Relaxed structures from a DFT study of these cases:
- I in place of one Si atom in the top plane of the Si-terminated Mo3Si(110) surface
- I in place of one Si atom 3.2 Å below the Si-terminated Mo3Si(110) surface

They can include metastable forms, forms that only their symmetry keeps from distorting, and reference structures, such as a clean host or a free molecule. Many lattices were held, and may come from another functional. Learned potentials proposed many of the starting structures, and made any amorphous part.

A slab (1 I, 36 Mo and 15 Si atoms), relaxed in rev-vdW-DF2 with the first 16 atoms held:
52
Lattice="8.4742 0 0 -2.8247 7.9895 0 0 0 23.9" pbc="T T F"
Si 0 0 5.5
Si 4.237 0 5.5
Si -1.412 3.995 5.5
Si 2.825 3.995 5.5
Mo 6.356 1.498 6.365
Mo 0.706 2.497 6.365
Mo 0.706 5.493 6.365
Mo 3.531 6.491 6.365
Mo 2.119 0 7.23
Mo 3.531 1.997 7.23
Mo 4.943 3.995 7.23
Mo -2.119 5.992 7.23
Mo 7.768 0.499 8.095
Mo -0.706 3.495 8.095
Mo 2.119 4.494 8.095
Mo 2.119 7.49 8.095
Si 1.407 2 8.933
Si 5.653 1.995 8.932
Si 0.002 5.99 8.927
Si 4.233 5.996 8.933
Mo 3.511 0.51 9.83
Mo 3.553 3.48 9.836
Mo 6.339 4.509 9.83
Mo -2.102 7.479 9.829
Mo 6.351 0.005 10.691
Mo 7.762 2 10.691
Mo 0.704 3.997 10.662
Mo 2.116 5.993 10.662
Mo 2.114 1.505 11.544
Mo 4.935 5.495 11.544
Mo -0.708 6.492 11.549
Mo 4.961 2.484 11.551
Si 4.227 0.004 12.419
Si 8.455 0.013 12.419
Si 2.825 3.994 12.4
Si 7.055 4.003 12.419
Mo 0.646 2.565 13.26
Mo 0.78 5.441 13.264
Mo 3.447 6.525 13.26
Mo 6.405 1.463 13.354
Mo 2.107 0.015 14.105
Mo 3.501 2.015 14.078
Mo 4.916 4.017 14.078
Mo 6.337 5.997 14.105
Mo 7.898 0.408 15.02
Mo -0.752 3.562 15.034
Mo 2.041 7.511 15.034
Mo 2.164 4.462 15.074
Si 0.041 5.963 15.647
Si 1.353 2.053 15.653
Si 4.165 6.03 15.653
I 5.567 2.056 16.276

A slab (1 I, 36 Mo and 15 Si atoms), relaxed in rev-vdW-DF2 with the first 16 atoms held:
52
Lattice="8.4742 0 0 -2.8247 7.9895 0 0 0 23.9" pbc="T T F"
Si 0 0 5.5
Si 4.237 0 5.5
Si -1.412 3.995 5.5
Si 2.825 3.995 5.5
Mo 6.356 1.498 6.365
Mo 0.706 2.497 6.365
Mo 0.706 5.493 6.365
Mo 3.531 6.491 6.365
Mo 2.119 0 7.23
Mo 3.531 1.997 7.23
Mo 4.943 3.995 7.23
Mo -2.119 5.992 7.23
Mo 7.768 0.499 8.095
Mo -0.706 3.495 8.095
Mo 2.119 4.494 8.095
Mo 2.119 7.49 8.095
Si 1.413 1.999 8.932
Si 5.64 2.004 8.925
Si 0.009 5.985 8.921
Si 4.236 5.991 8.932
Mo 3.521 0.517 9.837
Mo 3.547 3.484 9.838
Mo 6.336 4.497 9.837
Mo -2.067 7.453 9.794
Mo 6.301 0.017 10.631
Mo 7.734 2.043 10.631
Mo 0.712 3.999 10.668
Mo 2.116 5.986 10.668
Mo -0.636 6.442 11.542
Mo 2.154 1.545 11.564
Mo 4.941 2.498 11.578
Mo 4.911 5.443 11.564
Si 4.234 0.009 12.441
Si 2.829 3.991 12.443
Si 7.052 3.995 12.441
I -2.817 7.984 12.472
Mo 0.641 2.62 13.328
Mo 0.805 5.423 13.323
Mo 3.393 6.512 13.328
Mo 6.393 1.472 13.35
Mo 3.528 2.006 14.174
Mo 4.934 3.995 14.174
Mo -2.069 5.934 14.219
Mo -0.635 7.963 14.219
Mo -0.788 3.556 15.146
Mo 2.035 7.547 15.147
Mo 2.196 4.441 15.161
Mo 7.765 0.503 15.25
Si 1.336 2.032 15.706
Si 5.687 1.972 15.729
Si 0.094 5.927 15.723
Si 4.18 6.054 15.706
